Relaxed surfaces of CoGa2Ta3Sc9Nb9O48 (P1)

Miller indices refer to the conventional cell with roughly a = 6.9 Å, b = 11.3 Å, c = 10.8 Å, alpha = 90.1°, beta = 105.1°, gamma = 90.0°. A slab's termination, or an adsorbate's site, needn't be the most stable one. Unless it was free, the lattice is the bulk crystal's, which may come from another functional.

A (010) slab (1 Co, 2 Ga, 9 Nb, 48 O, 9 Sc and 3 Ta atoms, net moment 4 μB), relaxed in r2SCAN with the first 24 atoms held:
72
Lattice="6.9221 0 0 -2.8271 10.4511 0 0 0 24.9893" pbc="T T F"
O 4.374 2.461 6.217
O 1.141 2.759 6.213
O 1.126 5.942 6.219
O 4.826 6.24 6.219
O -2.138 9.429 6.232
O 1.577 9.712 6.228
Co -0.279 9.577 6.702
Ga -0.706 2.614 6.753
Ga 2.978 6.082 6.763
Ta 2.754 2.603 7.204
Ta -0.483 6.092 7.207
Ta 3.18 9.573 7.232
O 2.368 0.714 7.68
O 6.39 1.023 7.701
O -0.866 4.191 7.711
O 3.142 4.504 7.705
O 2.8 7.675 7.701
O -0.098 7.981 7.695
O 4.091 2.499 8.922
O 1.429 2.715 8.916
O 0.847 5.971 8.93
O 5.092 6.199 8.929
O -2.396 9.47 8.936
O 1.836 9.688 8.934
Nb 0.935 0.865 9.365
Nb 4.597 4.348 9.365
Nb 1.33 7.833 9.365
Sc 4.393 0.871 10.129
Sc 1.135 4.343 10.125
Sc 4.797 7.83 10.131
O 2.36 0.489 10.521
O 6.426 1.248 10.52
O -0.899 3.967 10.524
O 3.167 4.727 10.523
O 2.765 7.453 10.519
O -0.09 8.208 10.526
O 4.201 2.245 11.824
O 1.327 2.968 11.821
O 0.941 5.725 11.822
O 4.99 6.454 11.825
O -2.303 9.213 11.824
O 1.747 9.939 11.824
Sc -0.697 2.608 12.24
Sc 2.965 6.089 12.236
Sc -0.278 9.575 12.239
Nb 2.763 2.607 12.968
Nb -0.494 6.091 12.968
Nb 3.182 9.574 12.97
O 2.356 0.76 13.46
O 6.415 0.97 13.462
O -0.896 4.244 13.462
O 3.164 4.454 13.461
O 2.776 7.727 13.46
O -0.086 7.938 13.46
O 4.217 2.494 14.629
O 1.301 2.72 14.627
O 0.967 5.979 14.628
O 4.975 6.204 14.631
O -2.282 9.462 14.63
O 1.725 9.687 14.63
Nb 0.922 0.866 15.191
Nb 4.596 4.349 15.192
Nb 1.346 7.832 15.191
Sc 4.384 0.865 15.687
Sc 1.134 4.349 15.685
Sc -2.114 7.833 15.688
O 2.414 0.711 16.276
O 6.354 1.022 16.277
O -0.835 4.192 16.277
O 3.103 4.505 16.276
O 2.837 7.677 16.277
O -0.145 7.989 16.277

A (010) slab with H added as an adsorbate (1 Co, 2 Ga, 1 H, 9 Nb, 48 O, 9 Sc and 3 Ta atoms, net moment 3 μB), relaxed in r2SCAN with the first 24 atoms held:
73
Lattice="6.9221 0 0 -2.8271 10.4511 0 0 0 24.9893" pbc="T T F"
O 4.374 2.461 6.217
O 1.141 2.759 6.213
O 1.126 5.942 6.219
O 4.826 6.24 6.219
O -2.138 9.429 6.232
O 1.577 9.712 6.228
Co -0.279 9.577 6.702
Ga -0.706 2.614 6.753
Ga 2.978 6.082 6.763
Ta 2.754 2.603 7.204
Ta -0.483 6.092 7.207
Ta 3.18 9.573 7.232
O 2.368 0.714 7.68
O 6.39 1.023 7.701
O -0.866 4.191 7.711
O 3.142 4.504 7.705
O 2.8 7.675 7.701
O -0.098 7.981 7.695
O 4.091 2.499 8.922
O 1.429 2.715 8.916
O 0.847 5.971 8.93
O 5.092 6.199 8.929
O -2.396 9.47 8.936
O 1.836 9.688 8.934
Nb 0.984 0.84 9.259
Nb 4.598 4.349 9.32
Nb 1.272 7.859 9.276
Sc 4.422 0.867 10.058
Sc 1.163 4.348 10.06
Sc 4.74 7.829 10.073
O 2.379 0.508 10.531
O 6.438 1.247 10.478
O -0.876 3.989 10.489
O 3.185 4.705 10.548
O 2.723 7.464 10.545
O -0.12 8.218 10.518
O 4.192 2.284 11.792
O 0.942 5.713 11.782
O 4.955 6.456 11.796
O -2.304 9.23 11.839
O 1.771 9.938 11.845
O 1.33 2.935 11.855
Sc -0.698 2.602 12.06
Sc -0.266 9.617 12.137
Sc 2.942 6.082 12.169
Nb -0.504 6.092 12.879
Nb 2.789 2.614 12.957
Nb 3.184 9.495 12.956
O 6.439 0.996 13.426
O -0.877 4.219 13.369
O -0.1 7.963 13.379
O 2.547 0.76 13.577
O 2.914 4.47 13.592
O 2.952 7.678 13.575
O 4.301 2.556 14.547
O 0.861 6.039 14.571
O 5.058 6.138 14.583
O 1.662 9.616 14.626
O -2.43 9.507 14.694
O 1.42 2.597 14.831
Nb 0.491 0.945 15.145
Nb 4.958 4.293 15.205
Nb 1.017 7.857 15.191
Sc 3.929 0.852 15.383
Sc 1.626 4.462 15.463
Sc 4.341 7.706 15.479
O 5.952 1.081 16.182
O -0.439 4.177 16.175
O -0.509 8.112 16.197
O 3.463 4.547 16.31
O 2.501 7.543 16.292
O 2.117 0.426 16.374
H -0.712 9.917 16.586

A (010) slab with H added as an adsorbate (1 Co, 2 Ga, 1 H, 9 Nb, 48 O, 9 Sc and 3 Ta atoms, net moment 3 μB), relaxed in r2SCAN with the first 24 atoms held:
73
Lattice="6.9221 0 0 -2.8271 10.4511 0 0 0 24.9893" pbc="T T F"
O 2.412 0.699 6.226
O 6.364 1.031 6.216
O -0.847 4.181 6.213
O 3.101 4.52 6.217
O 2.834 7.672 6.214
O -0.139 8.005 6.214
Sc 4.39 0.867 6.778
Sc 1.126 4.348 6.781
Sc -2.113 7.838 6.773
Nb 0.924 0.863 7.316
Nb 4.59 4.353 7.307
Nb 1.346 7.835 7.307
O 4.193 2.488 7.841
O 1.319 2.728 7.847
O 0.943 5.972 7.839
O 4.991 6.217 7.839
O -2.305 9.451 7.847
O 1.742 9.698 7.844
O 6.439 0.986 9.049
O -0.927 4.231 9.04
O 3.195 4.475 9.046
O -0.058 7.961 9.046
O 2.317 0.744 9.061
O 2.738 7.71 9.051
Nb 2.765 2.611 9.517
Nb -0.501 6.096 9.511
Nb 3.174 9.574 9.504
Sc -0.69 2.606 10.267
Sc 2.955 6.088 10.263
Sc -0.282 9.577 10.281
O 4.197 2.242 10.665
O 1.337 2.988 10.661
O 0.927 5.725 10.659
O 4.99 6.469 10.659
O -2.318 9.211 10.661
O 1.752 9.941 10.665
O 2.372 0.494 11.988
O 6.432 1.251 11.987
O -0.896 3.987 11.954
O 3.16 4.727 11.951
O 2.751 7.46 11.981
O -0.118 8.215 12.008
Sc 4.765 7.872 12.344
Sc 4.412 0.842 12.366
Sc 1.132 4.356 12.38
Nb 4.581 4.301 13.094
Nb 1.331 7.857 13.149
Nb 0.944 0.848 13.158
O 4.108 2.504 13.561
O 1.414 2.724 13.573
O 0.843 5.991 13.576
O 5.054 6.211 13.579
O -2.373 9.473 13.582
O 1.804 9.675 13.582
O -0.881 4.194 14.734
O 3.125 4.506 14.717
O 2.339 0.765 14.83
O 6.388 1.041 14.786
O 2.761 7.674 14.795
O -0.066 7.928 14.9
Ta -0.632 6.15 15.169
Ta 2.733 2.587 15.275
Ta 3.176 9.593 15.36
Ga 2.992 6.085 15.628
Ga 6.188 2.62 15.695
Co -0.283 9.598 15.935
O 4.351 2.508 16.259
O 1.119 2.924 16.284
O 1.149 5.723 16.302
O 4.776 6.228 16.26
O -2.229 9.421 16.374
O 1.664 9.753 16.379
H 1.143 4.757 16.515

A (010) slab with H added as an adsorbate (1 Co, 2 Ga, 1 H, 9 Nb, 48 O, 9 Sc and 3 Ta atoms, net moment 3 μB), relaxed in r2SCAN with the first 24 atoms held:
73
Lattice="6.9221 0 0 -2.8271 10.4511 0 0 0 24.9893" pbc="T T F"
O 4.374 2.461 6.217
O 1.141 2.759 6.213
O 1.126 5.942 6.219
O 4.826 6.24 6.219
O -2.138 9.429 6.232
O 1.577 9.712 6.228
Co -0.279 9.577 6.702
Ga -0.706 2.614 6.753
Ga 2.978 6.082 6.763
Ta 2.754 2.603 7.204
Ta -0.483 6.092 7.207
Ta 3.18 9.573 7.232
O 2.368 0.714 7.68
O 6.39 1.023 7.701
O -0.866 4.191 7.711
O 3.142 4.504 7.705
O 2.8 7.675 7.701
O -0.098 7.981 7.695
O 4.091 2.499 8.922
O 1.429 2.715 8.916
O 0.847 5.971 8.93
O 5.092 6.199 8.929
O -2.396 9.47 8.936
O 1.836 9.688 8.934
Nb 0.994 0.841 9.258
Nb 4.599 4.347 9.338
Nb 1.274 7.857 9.254
Sc 4.451 0.872 10.057
Sc 1.146 4.345 10.065
Sc 4.726 7.827 10.068
O 2.405 0.499 10.492
O 6.463 1.239 10.519
O -0.893 3.963 10.515
O 2.719 7.462 10.536
O -0.135 8.19 10.492
O 3.181 4.703 10.556
O 4.197 2.25 11.843
O 1.336 2.958 11.834
O 0.95 5.71 11.793
O 4.963 6.455 11.787
O 1.778 9.906 11.798
O -2.296 9.249 11.862
Sc -0.687 2.545 12.143
Sc -0.254 9.56 12.055
Sc 2.944 6.145 12.167
Nb 2.774 2.692 12.948
Nb -0.505 6.089 12.879
Nb 3.172 9.568 12.966
O 2.34 0.733 13.42
O -0.886 4.213 13.38
O -0.103 7.957 13.371
O 6.237 0.971 13.585
O 2.999 4.506 13.562
O 3.029 7.712 13.602
O 4.279 2.562 14.628
O 0.892 6.043 14.573
O 5.087 6.142 14.581
O 1.645 9.624 14.552
O 1.452 2.675 14.68
O -2.391 9.579 14.833
Nb 1.366 0.785 15.134
Nb 4.931 4.32 15.19
Nb 0.991 7.883 15.206
Sc 4.842 0.878 15.387
Sc 1.604 4.473 15.47
Sc 4.323 7.718 15.475
O 2.821 0.652 16.181
O -0.463 4.069 16.197
O -0.533 7.999 16.179
O 3.443 4.637 16.285
O 2.483 7.63 16.315
O -0.26 1.303 16.367
H -0.254 2.266 16.564

A (010) slab with H added as an adsorbate (1 Co, 2 Ga, 1 H, 9 Nb, 48 O, 9 Sc and 3 Ta atoms, net moment 3 μB), relaxed in r2SCAN with the first 24 atoms held:
73
Lattice="6.9221 0 0 -2.8271 10.4511 0 0 0 24.9893" pbc="T T F"
O 2.412 0.699 6.226
O 6.364 1.031 6.216
O -0.847 4.181 6.213
O 3.101 4.52 6.217
O 2.834 7.672 6.214
O -0.139 8.005 6.214
Sc 4.39 0.867 6.778
Sc 1.126 4.348 6.781
Sc -2.113 7.838 6.773
Nb 0.924 0.863 7.316
Nb 4.59 4.353 7.307
Nb 1.346 7.835 7.307
O 4.193 2.488 7.841
O 1.319 2.728 7.847
O 0.943 5.972 7.839
O 4.991 6.217 7.839
O -2.305 9.451 7.847
O 1.742 9.698 7.844
O 6.439 0.986 9.049
O -0.927 4.231 9.04
O 3.195 4.475 9.046
O -0.058 7.961 9.046
O 2.317 0.744 9.061
O 2.738 7.71 9.051
Nb 2.762 2.609 9.516
Nb -0.505 6.099 9.5
Nb 3.18 9.573 9.516
Sc -0.7 2.605 10.26
Sc 2.958 6.098 10.276
Sc -0.275 9.574 10.278
O 4.192 2.242 10.665
O 1.33 2.988 10.661
O 0.927 5.728 10.653
O 4.991 6.457 10.661
O -2.314 9.204 10.669
O 1.757 9.949 10.668
O 2.379 0.503 11.968
O 6.435 1.25 11.961
O -0.907 3.982 11.963
O 3.146 4.734 12.001
O 2.755 7.444 12.004
O -0.107 8.201 11.976
Sc 1.109 4.389 12.333
Sc 4.412 0.871 12.388
Sc 4.783 7.811 12.369
Nb 0.935 0.803 13.116
Nb 4.6 4.358 13.126
Nb 1.305 7.845 13.162
O 4.105 2.525 13.584
O 1.385 2.754 13.579
O 0.853 5.966 13.597
O 5.065 6.186 13.595
O -2.38 9.467 13.553
O 1.803 9.671 13.568
O 6.377 1.031 14.707
O 2.349 0.759 14.756
O -0.905 4.194 14.791
O 2.774 7.691 14.828
O -0.102 7.959 14.799
O 3.168 4.48 14.877
Ta 2.584 2.624 15.17
Ta -0.472 6.125 15.314
Ta 3.163 9.582 15.32
Ga -0.699 2.599 15.629
Ga 2.985 6.111 15.761
Co -0.312 9.588 15.856
O 4.39 2.253 16.313
O 1.086 2.765 16.266
O 1.132 5.932 16.305
O 4.829 6.245 16.301
O -2.245 9.465 16.337
O 1.654 9.939 16.351
H 4.406 1.282 16.534

A (010) slab with H added as an adsorbate (1 Co, 2 Ga, 1 H, 9 Nb, 48 O, 9 Sc and 3 Ta atoms, net moment 3 μB), relaxed in r2SCAN with the first 24 atoms held:
73
Lattice="6.9221 0 0 -2.8271 10.4511 0 0 0 24.9893" pbc="T T F"
O 2.412 0.699 6.226
O 6.364 1.031 6.216
O -0.847 4.181 6.213
O 3.101 4.52 6.217
O 2.834 7.672 6.214
O -0.139 8.005 6.214
Sc 4.39 0.867 6.778
Sc 1.126 4.348 6.781
Sc -2.113 7.838 6.773
Nb 0.924 0.863 7.316
Nb 4.59 4.353 7.307
Nb 1.346 7.835 7.307
O 4.193 2.488 7.841
O 1.319 2.728 7.847
O 0.943 5.972 7.839
O 4.991 6.217 7.839
O -2.305 9.451 7.847
O 1.742 9.698 7.844
O 6.439 0.986 9.049
O -0.927 4.231 9.04
O 3.195 4.475 9.046
O -0.058 7.961 9.046
O 2.317 0.744 9.061
O 2.738 7.71 9.051
Nb 2.762 2.61 9.507
Nb -0.499 6.096 9.512
Nb 3.177 9.573 9.515
Sc -0.695 2.61 10.273
Sc 2.965 6.093 10.273
Sc -0.286 9.572 10.269
O 4.194 2.243 10.662
O 1.333 2.977 10.661
O 0.932 5.726 10.66
O 4.996 6.467 10.664
O -2.32 9.209 10.67
O 1.751 9.948 10.669
O 2.368 0.502 11.966
O 6.42 1.263 12.021
O -0.898 3.976 11.973
O 3.158 4.724 11.966
O 2.759 7.459 11.982
O -0.107 8.209 11.96
Sc 4.395 0.892 12.355
Sc 1.134 4.332 12.363
Sc 4.782 7.84 12.391
Nb 0.969 0.858 13.15
Nb 4.587 4.345 13.124
Nb 1.299 7.804 13.122
O 4.116 2.511 13.591
O 1.398 2.732 13.591
O 0.851 5.97 13.566
O 5.066 6.185 13.579
O -2.375 9.492 13.576
O 1.801 9.686 13.585
O -0.116 7.948 14.739
O 2.338 0.759 14.79
O -0.891 4.211 14.8
O 3.123 4.514 14.772
O 2.78 7.678 14.758
O 6.403 1.004 14.88
Ta 3.034 9.611 15.224
Ta 2.72 2.61 15.307
Ta -0.493 6.111 15.278
Ga 2.945 6.094 15.694
Ga 6.189 2.632 15.754
Co -0.275 9.571 15.779
O 4.344 2.483 16.292
O 1.118 2.784 16.304
O 1.108 5.958 16.273
O 4.796 6.354 16.285
O 1.614 9.747 16.331
O -2.254 9.188 16.366
H -2.223 8.237 16.606

A (010) slab (1 Co, 2 Ga, 9 Nb, 48 O, 9 Sc and 3 Ta atoms, net moment 4 μB), relaxed in r2SCAN with the first 24 atoms held:
72
Lattice="6.9221 0 0 -2.8271 10.4511 0 0 0 24.9893" pbc="T T F"
O 2.412 0.699 6.226
O 6.364 1.031 6.216
O -0.847 4.181 6.213
O 3.101 4.52 6.217
O 2.834 7.672 6.214
O -0.139 8.005 6.214
Sc 4.39 0.867 6.778
Sc 1.126 4.348 6.781
Sc -2.113 7.838 6.773
Nb 0.924 0.863 7.316
Nb 4.59 4.353 7.307
Nb 1.346 7.835 7.307
O 4.193 2.488 7.841
O 1.319 2.728 7.847
O 0.943 5.972 7.839
O 4.991 6.217 7.839
O -2.305 9.451 7.847
O 1.742 9.698 7.844
O 6.439 0.986 9.049
O -0.927 4.231 9.04
O 3.195 4.475 9.046
O -0.058 7.961 9.046
O 2.317 0.744 9.061
O 2.738 7.71 9.051
Nb 2.76 2.61 9.514
Nb -0.496 6.096 9.51
Nb 3.177 9.574 9.514
Sc -0.698 2.612 10.265
Sc 2.962 6.09 10.27
Sc -0.282 9.575 10.269
O 4.191 2.242 10.665
O 1.333 2.983 10.669
O 0.929 5.723 10.666
O 4.996 6.463 10.663
O -2.316 9.206 10.668
O 1.751 9.945 10.668
O 2.365 0.491 11.972
O 6.418 1.25 11.975
O -0.895 3.976 11.971
O 3.158 4.729 11.974
O 2.768 7.454 11.977
O -0.101 8.211 11.972
Sc 4.394 0.874 12.374
Sc 1.131 4.352 12.384
Sc 4.792 7.832 12.374
Nb 0.936 0.863 13.119
Nb 4.593 4.352 13.122
Nb 1.328 7.839 13.121
O 4.11 2.515 13.581
O 1.409 2.704 13.58
O 0.856 6 13.583
O 5.078 6.19 13.583
O -2.4 9.483 13.566
O 1.836 9.672 13.567
O 2.383 0.716 14.781
O 6.375 1.022 14.78
O -0.855 4.198 14.771
O 3.117 4.506 14.771
O 2.81 7.682 14.783
O -0.12 7.988 14.784
Ta 2.75 2.606 15.292
Ta -0.49 6.1 15.294
Ta 3.177 9.579 15.265
Ga 6.214 2.614 15.719
Ga 2.969 6.089 15.72
Co -0.286 9.578 15.788
O 4.367 2.469 16.275
O 1.141 2.746 16.279
O 1.12 5.956 16.281
O 4.815 6.234 16.277
O -2.133 9.443 16.264
O 1.569 9.716 16.263
